Relaxed point defects in Sr3Ti2O7 (I4/mmm)

Each is one defect in a periodic cell, named by the atoms that it adds and removes. Nearby atoms may have rearranged, and its site needn't be the most stable one. Unless it was free, the lattice is the bulk crystal's, which may come from another functional.

Rh in place of one Ti atom (O63RhSr27Ti17, charge -1), loosely relaxed in r2SCAN:
108
Lattice="11.7077 0 0 0 11.7077 0 5.8539 5.8539 10.171" pbc="T T T"
O 5.853 1.938 0.01
O 1.952 1.953 0.003
O 9.751 1.954 0.003
O 1.937 5.853 0.01
O 9.767 5.852 0.01
O 1.953 9.752 0.003
O 5.852 9.768 0.01
O 9.752 9.753 0.003
O 5.852 5.853 0.061
Ti 1.95 1.949 1.978
O 3.9 1.949 1.957
Ti 5.85 1.949 1.983
O 7.801 1.948 1.956
Ti 9.75 1.949 1.979
O 11.704 1.949 1.953
O 1.948 3.901 1.957
O 5.85 3.894 1.974
O 9.752 3.901 1.957
Ti 1.948 5.85 1.983
Ti 9.751 5.85 1.983
O 3.893 5.851 1.974
Ti 5.85 5.85 1.97
O 7.808 5.851 1.975
O 11.704 5.85 1.968
O 1.948 7.802 1.957
O 5.85 7.809 1.974
O 9.751 7.802 1.956
Ti 9.75 9.75 1.979
Ti 1.95 9.75 1.978
O 3.9 9.752 1.957
Ti 5.85 9.751 1.983
O 7.801 9.753 1.956
O 11.705 9.752 1.954
O 1.947 11.705 1.953
O 5.85 11.705 1.97
O 9.752 11.705 1.953
Sr 11.705 11.706 3.743
Sr 3.901 3.899 3.753
Sr 7.8 3.898 3.753
Sr 11.705 3.906 3.751
Sr 3.9 7.803 3.753
Sr 7.803 7.805 3.753
Sr 11.703 7.795 3.75
Sr 3.902 11.705 3.75
Sr 7.8 11.705 3.752
O 9.756 5.851 3.947
O 13.654 5.853 3.947
O 5.852 9.76 3.948
O 9.754 9.754 3.938
O 13.656 9.753 3.939
O 5.851 13.651 3.947
O 9.754 13.66 3.938
O 13.657 13.659 3.939
O 5.852 5.853 3.952
O 11.707 11.708 6.14
O 3.904 3.906 6.229
O 7.804 3.906 6.229
O 11.707 3.927 6.22
O 3.904 7.802 6.228
O 7.802 7.8 6.229
O 11.707 7.782 6.219
O 3.929 11.708 6.219
O 7.777 11.708 6.22
Sr 5.853 5.854 6.424
Sr 9.772 5.855 6.42
Sr 13.643 5.855 6.421
Sr 5.854 9.77 6.421
Sr 9.787 9.791 6.422
Sr 13.625 9.792 6.424
Sr 5.855 13.649 6.421
Sr 9.789 13.624 6.422
Sr 13.626 13.625 6.424
O 7.799 5.854 8.217
O 11.708 5.855 8.223
O 15.618 5.855 8.217
O 5.854 7.798 8.217
Ti 7.807 7.81 8.175
O 9.75 7.794 8.215
Ti 11.707 7.816 8.182
O 13.666 7.795 8.214
Ti 15.607 7.811 8.175
O 11.706 9.706 8.214
O 7.794 9.75 8.216
O 15.624 9.751 8.215
O 5.854 11.709 8.222
Ti 7.816 11.709 8.182
O 9.706 11.707 8.214
Rh 11.708 11.708 8.198
O 13.71 11.709 8.214
Ti 15.601 11.711 8.182
O 7.794 13.666 8.215
O 11.707 13.71 8.212
O 15.624 13.666 8.215
O 5.854 15.619 8.217
Ti 7.809 15.609 8.175
O 9.75 15.624 8.215
Ti 11.709 15.602 8.182
O 13.666 15.623 8.215
Ti 15.609 15.611 8.175
Sr 5.852 5.853 10.153
Sr 9.758 5.852 10.161
Sr 13.654 5.853 10.16
Sr 5.852 9.759 10.16
Sr 9.762 9.763 10.158
Sr 13.647 9.764 10.156
Sr 9.764 13.648 10.157
Sr 13.648 13.648 10.156
Sr 5.853 13.654 10.161

Rh in place of one Ti atom (O63RhSr27Ti17, charge +1, atomic moments summing to 1.8 μB), loosely relaxed in r2SCAN:
108
Lattice="11.7077 0 0 0 11.7077 0 5.8539 5.8539 10.171" pbc="T T T"
O 9.755 1.949 0.004
O 1.95 1.951 0.002
Sr 3.878 3.88 0.013
Sr 7.826 3.878 0.012
Sr 11.706 3.891 0.001
Sr 3.876 7.826 0.014
Sr 7.827 7.827 0.013
Sr 11.705 7.814 0.002
O 1.949 9.756 0.004
O 9.755 9.756 0.003
Sr 3.89 11.707 0.001
Sr 7.813 11.706 0.001
O 5.851 3.918 1.929
O 7.787 5.85 1.93
O 3.917 5.852 1.927
O 11.706 5.85 1.946
O 5.851 7.788 1.928
O 5.849 11.706 1.944
Ti 1.945 1.945 1.983
Ti 5.851 1.947 1.987
O 7.801 1.95 1.951
Ti 9.756 1.945 1.985
O 11.705 1.943 1.958
O 3.9 1.951 1.954
O 1.949 3.901 1.952
O 9.752 3.901 1.953
Ti 1.948 5.85 1.988
Ti 9.755 5.85 1.986
O 1.948 7.802 1.954
O 9.75 7.802 1.952
Ti 1.944 9.756 1.985
O 3.899 9.751 1.952
Ti 5.849 9.755 1.986
O 7.8 9.753 1.953
Ti 9.755 9.754 1.984
O 11.704 9.758 1.958
O 1.944 11.706 1.958
O 9.756 11.705 1.96
Ti 5.852 5.852 2.079
Sr 3.88 3.888 3.744
Sr 7.822 3.876 3.747
Sr 11.707 3.887 3.742
Sr 3.883 7.82 3.744
Sr 7.824 7.82 3.746
Sr 11.7 7.815 3.743
Sr 3.891 11.701 3.743
Sr 7.806 11.71 3.745
Sr 11.708 11.703 3.736
O 9.743 5.85 3.931
O 5.854 5.852 3.948
O 13.665 5.855 3.932
O 5.853 9.741 3.931
O 9.751 9.76 3.948
O 13.656 9.753 3.948
O 5.846 13.672 3.931
O 9.758 13.653 3.948
O 13.658 13.656 3.947
O 3.898 3.892 6.228
O 7.81 3.9 6.229
O 11.704 3.898 6.233
O 3.895 7.812 6.228
O 7.808 7.812 6.228
O 11.711 7.808 6.234
O 3.896 11.711 6.234
O 7.813 11.704 6.236
O 11.705 11.709 6.262
Sr 5.851 5.855 6.442
Sr 9.744 5.857 6.423
Sr 13.673 5.851 6.424
Sr 5.852 9.749 6.422
Sr 9.737 9.733 6.429
Sr 13.679 9.738 6.428
Sr 5.861 13.668 6.42
Sr 9.729 13.681 6.429
Sr 13.677 13.683 6.426
O 7.8 5.854 8.214
O 11.709 5.854 8.214
O 15.617 5.854 8.214
O 5.855 7.802 8.213
Ti 7.803 7.804 8.186
O 9.756 7.799 8.22
Ti 11.707 7.789 8.19
O 13.661 7.798 8.218
Ti 15.613 7.804 8.186
O 11.709 9.749 8.203
O 7.798 9.756 8.218
O 15.618 9.755 8.218
O 5.854 11.709 8.215
Ti 7.786 11.71 8.191
O 9.748 11.709 8.203
Rh 11.707 11.708 8.201
O 13.667 11.711 8.201
Ti 15.628 11.709 8.189
O 7.798 13.661 8.221
O 11.707 13.667 8.202
O 15.619 13.66 8.216
O 5.853 15.615 8.213
Ti 7.803 15.614 8.187
O 9.755 15.619 8.219
Ti 11.708 15.63 8.188
O 13.66 15.617 8.219
Ti 15.612 15.615 8.186
O 11.709 11.707 10.091
Sr 5.852 5.853 10.16
O 11.706 7.82 10.161
O 7.818 11.707 10.162
O 15.593 11.707 10.16
O 11.705 15.593 10.16

Rh in place of one Ti atom (O63RhSr27Ti17, charge +3, atomic moments summing to 3.6 μB), loosely relaxed in r2SCAN:
108
Lattice="11.7077 0 0 0 11.7077 0 5.8539 5.8539 10.171" pbc="T T T"
Sr 3.881 3.882 0.034
Sr 7.83 3.875 0.034
Sr 11.712 3.889 0.017
Sr 3.873 7.831 0.033
Sr 7.825 7.825 0.034
Sr 11.701 7.818 0.017
Sr 3.888 11.71 0.017
Sr 7.817 11.7 0.017
Sr 11.705 11.706 0.003
O 11.705 1.947 1.95
O 3.901 1.952 1.943
O 7.802 1.95 1.943
O 1.95 3.901 1.944
O 5.851 3.914 1.94
O 9.753 3.901 1.943
O 3.914 5.851 1.938
O 7.791 5.85 1.94
O 11.706 5.852 1.928
O 1.949 7.802 1.946
O 5.85 7.792 1.938
O 9.75 7.802 1.944
O 3.9 9.752 1.945
O 7.801 9.752 1.945
O 11.704 9.753 1.95
O 1.947 11.705 1.95
O 5.851 11.706 1.927
Ti 1.945 1.945 1.992
Ti 5.851 1.947 1.994
Ti 9.756 1.944 1.992
Ti 9.755 5.85 1.993
Ti 1.947 5.851 1.994
Ti 1.943 9.758 1.992
Ti 5.849 9.756 1.994
Ti 9.756 9.756 1.992
O 9.753 11.705 1.951
Ti 5.852 5.853 2.086
Sr 11.705 3.902 3.748
Sr 3.9 11.708 3.747
Sr 11.704 11.702 3.734
Sr 3.882 3.888 3.752
Sr 7.818 3.886 3.753
Sr 3.888 7.815 3.753
Sr 7.812 7.814 3.753
Sr 11.703 7.806 3.75
Sr 7.798 11.709 3.751
O 9.75 5.852 3.925
O 13.663 5.854 3.925
O 5.851 9.749 3.925
O 9.749 9.752 3.933
O 13.662 9.751 3.933
O 5.851 13.667 3.925
O 9.755 13.657 3.933
O 13.658 13.658 3.933
O 5.85 5.849 3.953
O 3.898 3.897 6.237
O 7.807 3.898 6.237
O 11.705 3.879 6.245
O 3.894 7.812 6.237
O 7.811 7.812 6.237
O 11.707 7.823 6.247
O 3.879 11.707 6.245
O 7.826 11.707 6.247
O 11.706 11.711 6.242
Sr 13.678 5.849 6.41
Sr 5.854 5.857 6.44
Sr 9.738 5.853 6.41
Sr 5.855 9.739 6.41
Sr 9.738 9.736 6.41
Sr 13.678 9.734 6.409
Sr 5.855 13.674 6.41
Sr 9.728 13.683 6.41
Sr 13.682 13.683 6.408
O 7.817 5.854 8.218
O 11.709 5.853 8.209
O 15.599 5.854 8.218
O 5.854 7.819 8.219
Ti 7.805 7.806 8.188
O 9.766 7.822 8.219
Ti 11.709 7.764 8.193
O 13.65 7.821 8.219
Ti 15.613 7.803 8.188
O 7.823 9.767 8.219
O 11.709 9.795 8.197
O 15.595 9.766 8.218
O 5.852 11.709 8.21
Ti 7.762 11.711 8.194
O 9.794 11.71 8.199
Rh 11.706 11.707 8.206
O 13.619 11.709 8.194
Ti 15.65 11.708 8.191
O 11.707 13.619 8.197
O 15.594 13.65 8.219
O 7.82 13.651 8.22
O 5.853 15.6 8.216
Ti 7.802 15.614 8.188
O 9.766 15.596 8.22
O 13.649 15.593 8.22
Ti 15.61 15.612 8.187
Ti 11.707 15.651 8.192
O 11.71 11.706 10.113
O 15.579 11.708 10.15
O 7.803 7.804 10.166
O 11.705 7.833 10.151
O 15.609 7.805 10.166
O 7.832 11.707 10.151
O 7.805 15.609 10.166
O 11.706 15.58 10.15
O 15.609 15.61 10.166

Rh in place of one Ti atom (O63RhSr27Ti17, atomic moments summing to 0.9 μB), loosely relaxed in r2SCAN:
108
Lattice="11.7077 0 0 0 11.7077 0 5.8539 5.8539 10.171" pbc="T T T"
O 1.942 1.952 0.003
O 9.751 1.951 0.003
O 1.937 5.853 0.012
O 9.758 5.851 0.009
O 1.942 9.752 0.004
O 9.751 9.752 0.002
Sr 7.811 11.705 -0.001
O 3.897 1.949 1.948
O 7.795 1.95 1.948
O 5.846 3.906 1.94
O 5.846 7.797 1.94
O 7.794 9.749 1.948
O 3.896 9.752 1.947
O 5.844 11.705 1.942
Ti 1.942 1.947 1.983
Ti 5.846 1.946 1.985
Ti 9.75 1.946 1.98
O 11.7 1.945 1.959
O 1.944 3.899 1.956
O 9.746 3.899 1.957
Ti 1.942 5.849 1.989
O 3.894 5.85 1.963
Ti 5.846 5.85 2.008
O 7.797 5.85 1.963
Ti 9.752 5.848 1.982
O 11.7 5.85 1.964
O 1.944 7.803 1.956
O 9.745 7.803 1.958
Ti 1.941 9.752 1.984
Ti 5.846 9.752 1.986
Ti 9.75 9.751 1.979
O 11.699 9.753 1.961
O 1.944 11.705 1.951
O 9.747 11.705 1.951
Sr 3.881 3.892 3.745
Sr 7.811 3.891 3.746
Sr 11.702 3.9 3.741
Sr 3.883 7.809 3.743
Sr 7.808 7.808 3.746
Sr 11.702 7.798 3.743
Sr 3.889 11.704 3.74
Sr 7.802 11.703 3.737
Sr 11.7 11.705 3.727
O 5.845 5.849 3.934
O 9.75 5.852 3.947
O 5.844 9.746 3.932
O 9.744 9.759 3.944
O 13.657 9.759 3.946
O 5.845 13.666 3.931
O 9.744 13.65 3.945
O 13.657 13.65 3.946
O 13.65 5.852 3.951
O 3.892 3.903 6.227
O 7.802 3.901 6.229
O 11.703 3.888 6.232
O 3.894 7.802 6.228
O 7.799 7.803 6.228
O 11.702 7.82 6.23
O 3.93 11.707 6.22
O 7.764 11.708 6.224
O 11.701 11.704 6.19
Sr 5.849 5.854 6.429
Sr 9.744 5.856 6.427
Sr 13.66 5.856 6.426
Sr 5.848 9.768 6.423
Sr 9.751 9.759 6.432
Sr 13.652 9.767 6.434
Sr 5.847 13.648 6.423
Sr 13.652 13.647 6.434
Sr 9.757 13.654 6.431
O 7.796 5.853 8.217
O 11.704 5.853 8.208
O 15.609 5.853 8.217
O 5.849 7.795 8.212
Ti 7.8 7.807 8.183
O 9.749 7.797 8.218
Ti 11.702 7.798 8.187
O 13.656 7.796 8.217
Ti 15.606 7.809 8.181
O 11.7 9.748 8.213
O 15.621 9.75 8.216
O 7.786 9.751 8.218
O 5.849 11.708 8.231
Ti 7.801 11.708 8.187
O 9.701 11.709 8.204
Rh 11.705 11.707 8.185
O 13.705 11.707 8.208
Ti 15.609 11.709 8.182
O 7.786 13.665 8.216
O 11.703 13.664 8.214
O 15.621 13.664 8.216
O 5.849 15.621 8.212
Ti 7.801 15.61 8.185
O 9.749 15.618 8.217
Ti 11.705 15.617 8.188
O 13.656 15.621 8.216
Ti 15.608 15.609 8.18
Sr 5.847 5.851 10.161
Sr 9.737 5.852 10.168
O 11.701 7.811 10.158
Sr 9.741 9.756 10.169
Sr 13.661 9.758 10.165
Sr 17.554 9.759 10.166
O 11.698 11.705 10.166
Sr 9.743 13.655 10.17
Sr 13.661 13.653 10.164
Sr 17.554 13.652 10.165
O 11.701 15.6 10.159

Rh in place of one Ti atom (O63RhSr27Ti17, charge +2, atomic moments summing to 2.7 μB), loosely relaxed in r2SCAN:
108
Lattice="11.7077 0 0 0 11.7077 0 5.8539 5.8539 10.171" pbc="T T T"
Sr 3.869 3.869 0.036
Sr 7.837 3.867 0.035
Sr 11.707 3.881 0.017
Sr 3.867 7.838 0.036
Sr 7.837 7.837 0.036
Sr 11.705 7.826 0.018
Sr 3.88 11.707 0.018
Sr 7.825 11.706 0.017
Sr 11.705 11.707 0.002
O 3.901 1.949 1.949
O 7.801 1.949 1.948
O 1.949 3.902 1.948
O 5.85 3.916 1.935
O 9.753 3.901 1.949
O 3.915 5.852 1.935
O 7.789 5.85 1.935
O 11.706 5.851 1.928
O 1.948 7.802 1.948
O 5.85 7.79 1.935
O 9.752 7.802 1.948
O 3.9 9.753 1.947
O 7.8 9.754 1.949
O 5.851 11.706 1.928
Ti 1.946 1.945 1.988
Ti 5.851 1.947 1.991
Ti 9.757 1.944 1.987
O 11.705 1.946 1.956
Ti 1.948 5.85 1.991
Ti 9.756 5.85 1.99
Ti 1.944 9.757 1.988
Ti 5.85 9.755 1.99
Ti 9.756 9.755 1.988
O 11.704 9.756 1.957
O 1.945 11.706 1.957
O 9.755 11.705 1.957
Ti 5.853 5.852 2.088
Sr 3.883 3.884 3.747
Sr 7.818 3.882 3.749
Sr 11.708 3.897 3.747
Sr 3.883 7.821 3.747
Sr 7.82 7.818 3.747
Sr 11.703 7.806 3.748
Sr 3.897 11.703 3.746
Sr 7.805 11.706 3.749
Sr 11.704 11.705 3.732
O 9.747 5.851 3.926
O 13.663 5.854 3.927
O 5.852 9.748 3.926
O 9.75 9.754 3.94
O 13.658 9.752 3.94
O 5.849 13.664 3.927
O 9.754 13.658 3.939
O 13.658 13.659 3.94
O 5.852 5.852 3.952
O 3.896 3.896 6.23
O 7.811 3.897 6.23
O 11.704 3.88 6.244
O 3.898 7.807 6.229
O 7.808 7.812 6.23
O 11.708 7.825 6.244
O 3.879 11.71 6.242
O 7.825 11.708 6.245
O 11.708 11.708 6.241
Sr 5.853 5.853 6.438
Sr 9.735 5.857 6.412
Sr 13.68 5.852 6.414
Sr 5.852 9.737 6.412
Sr 9.73 9.729 6.413
Sr 13.688 9.727 6.413
Sr 5.855 13.681 6.412
Sr 9.724 13.688 6.413
Sr 13.685 13.689 6.413
O 7.816 5.854 8.212
O 11.709 5.853 8.212
O 15.601 5.853 8.213
O 5.854 7.816 8.212
Ti 7.804 7.806 8.19
O 9.767 7.823 8.217
Ti 11.708 7.765 8.196
O 13.649 7.821 8.215
Ti 15.612 7.804 8.191
O 7.822 9.767 8.215
O 11.709 9.796 8.197
O 15.595 9.766 8.216
O 5.852 11.709 8.212
Ti 7.762 11.71 8.196
O 9.796 11.709 8.198
Rh 11.706 11.708 8.203
O 13.617 11.709 8.196
Ti 15.649 11.709 8.194
O 11.707 13.617 8.197
O 15.594 13.649 8.216
O 7.821 13.65 8.219
O 5.853 15.601 8.212
Ti 7.802 15.615 8.191
O 9.766 15.596 8.217
O 13.648 15.593 8.217
Ti 15.61 15.613 8.19
Ti 11.708 15.652 8.194
O 11.709 11.706 10.11
O 15.577 11.707 10.149
O 11.707 15.578 10.15
O 7.804 7.805 10.167
O 11.706 7.834 10.151
O 15.609 7.804 10.166
O 7.834 11.707 10.151
O 7.802 15.611 10.167
O 15.608 15.609 10.167

Mg in place of one Ti atom (MgO63Sr27Ti17, charge -2), loosely relaxed in r2SCAN:
108
Lattice="11.7077 0 0 0 11.7077 0 5.8539 5.8539 10.171" pbc="T T T"
O 5.852 1.929 0.023
O 1.958 1.959 0.001
O 9.746 1.959 0.003
O 1.928 5.853 0.023
O 9.775 5.851 0.022
O 1.958 9.746 0.002
O 9.747 9.748 0.003
O 5.85 9.776 0.022
O 5.852 5.855 0.089
O 11.706 1.958 1.944
Ti 5.852 5.852 1.948
O 11.706 9.747 1.943
O 1.958 11.707 1.945
O 9.745 11.707 1.944
O 3.902 1.949 1.959
Ti 1.954 1.954 1.969
Ti 5.852 1.953 1.978
O 7.802 1.95 1.96
Ti 9.751 1.953 1.971
O 1.948 3.903 1.959
O 5.853 3.892 1.987
O 9.755 3.903 1.959
Ti 1.954 5.852 1.978
O 3.892 5.853 1.987
O 7.813 5.853 1.986
Ti 9.751 5.852 1.977
O 11.706 5.853 1.983
O 1.947 7.803 1.96
O 5.853 7.814 1.987
O 9.755 7.803 1.959
Ti 1.953 9.75 1.97
O 3.901 9.756 1.959
Ti 5.852 9.752 1.977
O 7.802 9.756 1.96
Ti 9.751 9.75 1.971
O 5.852 11.707 1.982
Sr 11.704 11.705 3.725
Sr 3.906 3.91 3.756
Sr 7.798 3.909 3.759
Sr 11.707 3.899 3.755
Sr 3.908 7.796 3.756
Sr 7.798 7.795 3.76
Sr 11.705 7.808 3.756
Sr 3.903 11.707 3.755
Sr 7.804 11.707 3.756
O 9.746 9.749 3.93
O 13.665 9.75 3.931
O 9.748 13.666 3.932
O 13.665 13.663 3.93
O 5.852 5.853 3.977
O 9.768 5.853 3.952
O 13.645 5.854 3.954
O 5.854 9.765 3.953
O 5.853 13.649 3.954
O 11.703 11.708 6.109
O 3.91 3.907 6.229
O 7.794 3.911 6.23
O 11.708 3.917 6.217
O 3.911 7.797 6.229
O 7.794 7.795 6.23
O 11.708 7.788 6.218
O 3.914 11.707 6.217
O 7.793 11.706 6.218
Sr 5.85 5.853 6.423
Sr 9.773 5.853 6.424
Sr 13.641 5.852 6.427
Sr 5.853 9.78 6.425
Sr 9.828 9.822 6.42
Sr 13.582 9.829 6.426
Sr 5.854 13.635 6.427
Sr 9.825 13.59 6.423
Sr 13.585 13.586 6.423
O 7.796 5.852 8.224
O 11.707 5.854 8.223
O 15.618 5.853 8.226
O 5.853 7.797 8.224
Ti 7.809 7.811 8.169
O 9.746 7.791 8.213
Ti 11.706 7.835 8.177
O 13.667 7.79 8.211
Ti 15.602 7.811 8.169
O 7.791 9.746 8.212
O 11.704 9.694 8.238
O 15.623 9.746 8.211
O 5.853 11.707 8.225
Ti 7.832 11.708 8.178
O 9.692 11.705 8.234
Mg 11.706 11.707 8.203
O 13.72 11.707 8.236
Ti 15.58 11.708 8.177
O 7.791 13.667 8.212
O 11.706 13.721 8.235
O 15.622 13.667 8.211
O 5.853 15.617 8.224
Ti 7.81 15.604 8.169
O 9.746 15.624 8.213
Ti 11.706 15.581 8.176
O 13.667 15.623 8.212
Ti 15.603 15.604 8.17
Sr 9.768 5.853 10.147
Sr 13.643 5.852 10.147
Sr 5.852 9.77 10.147
Sr 9.783 9.784 10.138
Sr 13.628 9.783 10.134
Sr 5.851 13.643 10.146
Sr 9.783 13.628 10.136
Sr 13.629 13.63 10.135
Sr 5.852 5.853 10.154

Mg in place of one Ti atom (MgO63Sr27Ti17), loosely relaxed in r2SCAN:
108
Lattice="11.7077 0 0 0 11.7077 0 5.8539 5.8539 10.171" pbc="T T T"
O 5.849 1.921 0.037
O 9.774 1.938 0.009
O 1.95 1.967 0.016
Sr 3.933 3.858 0.018
Sr 7.784 3.88 0.001
Sr 3.932 7.848 0.017
Sr 7.784 7.826 0.003
O 1.949 9.738 0.016
O 5.848 9.784 0.037
O 9.775 9.768 0.009
Sr 3.925 11.707 0.014
Sr 7.783 11.706 0
Sr 11.713 11.707 0.019
O 5.793 5.854 0.074
O 11.735 5.853 1.787
O 9.769 3.905 1.924
Ti 9.753 5.852 1.941
O 9.768 7.801 1.924
Ti 1.946 1.943 2.012
O 11.708 1.935 1.975
O 3.895 1.952 1.993
Ti 5.856 1.951 2.009
O 7.81 1.954 1.956
Ti 9.749 1.961 1.997
O 1.957 3.898 1.957
O 5.856 3.894 1.977
Ti 1.985 5.852 1.951
Ti 5.85 5.853 1.952
O 7.814 5.853 1.98
O 1.957 7.807 1.958
O 5.856 7.812 1.978
Ti 9.749 9.744 1.997
Ti 1.945 9.761 2.012
O 3.894 9.754 1.991
Ti 5.855 9.754 2.009
O 7.81 9.752 1.958
O 11.708 9.77 1.975
O 1.941 11.707 1.962
O 5.859 11.707 2.017
O 9.764 11.707 1.992
O 3.909 5.853 2.067
Sr 11.714 3.939 3.735
Sr 11.711 7.768 3.735
Sr 3.927 3.921 3.77
Sr 7.79 3.934 3.75
Sr 3.931 7.786 3.77
Sr 7.789 7.77 3.752
Sr 3.904 11.705 3.778
Sr 7.798 11.71 3.777
Sr 11.641 11.705 3.769
O 9.832 5.852 3.902
O 13.593 5.853 3.907
O 9.754 9.718 3.933
O 9.757 13.696 3.933
O 5.886 5.852 3.976
O 5.867 9.727 3.954
O 13.616 9.791 3.976
O 13.615 13.622 3.976
O 5.865 13.688 3.954
O 3.881 3.891 6.243
O 7.819 3.946 6.243
O 11.719 3.943 6.223
O 3.879 7.813 6.243
O 7.817 7.762 6.243
O 11.723 7.763 6.224
O 4.093 11.709 6.228
O 7.596 11.705 6.215
O 10.903 11.707 6.345
Sr 5.883 5.855 6.423
Sr 9.785 5.856 6.427
Sr 13.642 5.851 6.428
Sr 9.723 9.542 6.389
Sr 5.835 9.758 6.413
Sr 5.838 13.658 6.413
Sr 9.721 13.87 6.39
Sr 13.681 9.644 6.454
Sr 13.681 13.773 6.451
O 9.97 11.706 7.571
O 13.699 11.707 7.957
Ti 7.72 11.709 8.116
O 11.741 5.853 8.233
O 15.689 5.852 8.218
O 9.76 7.741 8.248
O 5.876 7.846 8.219
Ti 7.805 7.791 8.217
Ti 11.713 7.821 8.217
O 13.693 7.764 8.243
Ti 15.622 7.792 8.212
O 11.747 9.686 8.221
O 15.625 9.75 8.22
O 7.901 9.768 8.196
Ti 15.537 11.707 8.154
O 7.9 13.646 8.197
O 11.748 13.727 8.219
O 15.624 13.661 8.221
O 5.875 15.566 8.219
Ti 7.804 15.627 8.217
Ti 11.713 15.594 8.217
O 13.693 15.647 8.244
Ti 15.622 15.624 8.212
O 9.758 15.672 8.247
O 7.772 5.853 8.262
Mg 11.792 11.707 8.302
O 5.907 11.707 8.366
O 8.113 11.706 10.092
O 15.489 11.705 10.137
Sr 17.551 9.735 10.166
Sr 17.55 13.68 10.167

Y in place of one Ti atom (O63Sr27Ti17Y, charge -1), relaxed in r2SCAN:
108
Lattice="11.7077 0 0 0 11.7077 0 5.8539 5.8539 10.171" pbc="T T T"
Sr 3.901 0.002 0.004
O 5.834 1.903 0.03
O 9.774 1.929 0.001
O 1.96 1.969 0.007
Sr 3.874 3.87 0.012
Sr 7.818 3.867 0.017
O 9.676 5.851 0.001
Sr 3.875 7.84 0.01
Sr 7.818 7.84 0.018
Sr 11.702 7.804 0.001
O 1.96 9.731 0.008
O 5.837 9.813 0.035
O 9.769 9.773 0.002
Sr 7.796 11.707 0.004
O 6.043 5.844 0.143
O 1.861 5.856 0.051
O 7.808 1.951 1.927
O 9.755 3.902 1.927
O 3.905 5.853 1.917
O 9.754 7.802 1.93
O 7.808 9.754 1.932
O 1.957 11.706 1.932
Ti 1.954 1.955 1.994
O 3.901 1.95 1.972
Ti 5.851 1.952 1.983
Ti 9.751 1.959 1.995
O 11.708 1.957 1.963
O 1.957 3.897 1.967
O 5.851 3.891 1.989
Ti 1.944 5.855 1.958
Ti 5.857 5.855 1.999
Ti 9.738 5.854 1.989
O 11.694 5.852 1.97
O 1.957 7.807 1.974
O 5.852 7.814 1.98
Ti 9.751 9.749 1.996
O 11.707 9.747 1.96
Ti 1.954 9.754 1.995
O 3.901 9.753 1.971
Ti 5.851 9.759 1.978
O 5.856 11.707 2.013
O 9.753 11.706 1.982
O 7.824 5.853 2.098
Sr 11.705 3.931 3.745
Sr 11.706 7.779 3.746
Sr 7.788 11.709 3.749
Sr 11.712 11.705 3.688
Sr 3.91 3.925 3.752
Sr 7.793 3.898 3.76
Sr 3.916 7.784 3.751
Sr 7.788 7.81 3.759
Sr 3.925 11.708 3.757
O 13.67 5.849 3.947
O 9.714 9.695 3.927
O 13.671 9.77 3.943
O 13.67 13.646 3.942
O 9.711 13.718 3.925
O 5.803 5.852 3.994
O 9.813 5.852 3.957
O 5.881 9.746 3.953
O 5.885 13.667 3.954
O 11.425 11.723 5.989
O 3.893 3.882 6.229
O 7.808 3.921 6.233
O 11.725 3.94 6.217
O 11.726 7.749 6.215
O 3.889 7.821 6.228
O 7.814 7.784 6.232
O 4.098 11.707 6.195
O 7.8 11.705 6.235
Sr 5.856 5.857 6.433
Sr 9.744 5.856 6.414
Sr 13.678 5.853 6.416
Sr 13.705 9.669 6.401
Sr 5.844 9.754 6.418
Sr 9.736 9.75 6.389
Sr 5.846 13.663 6.417
Sr 9.732 13.673 6.384
Sr 13.709 13.741 6.397
O 13.818 11.709 7.953
Y 11.709 11.708 8.132
O 15.653 5.849 8.201
O 7.794 5.851 8.244
O 11.705 5.852 8.235
O 13.683 7.742 8.233
O 5.859 7.784 8.215
Ti 7.797 7.808 8.188
O 9.748 7.784 8.209
Ti 11.7 7.765 8.173
Ti 15.615 7.797 8.206
O 11.762 9.599 8.233
O 7.768 9.738 8.207
O 15.635 9.737 8.226
Ti 7.773 11.713 8.174
Ti 15.645 11.711 8.166
O 7.784 13.668 8.206
O 15.639 13.673 8.229
O 5.861 15.621 8.217
Ti 7.802 15.617 8.188
O 9.746 15.637 8.209
Ti 15.617 15.62 8.205
Ti 11.702 15.65 8.169
O 13.679 15.659 8.23
O 5.859 11.704 8.282
O 11.736 13.814 8.259
O 9.602 11.684 8.396
Sr 5.86 5.855 10.166
Sr 17.555 9.762 10.17
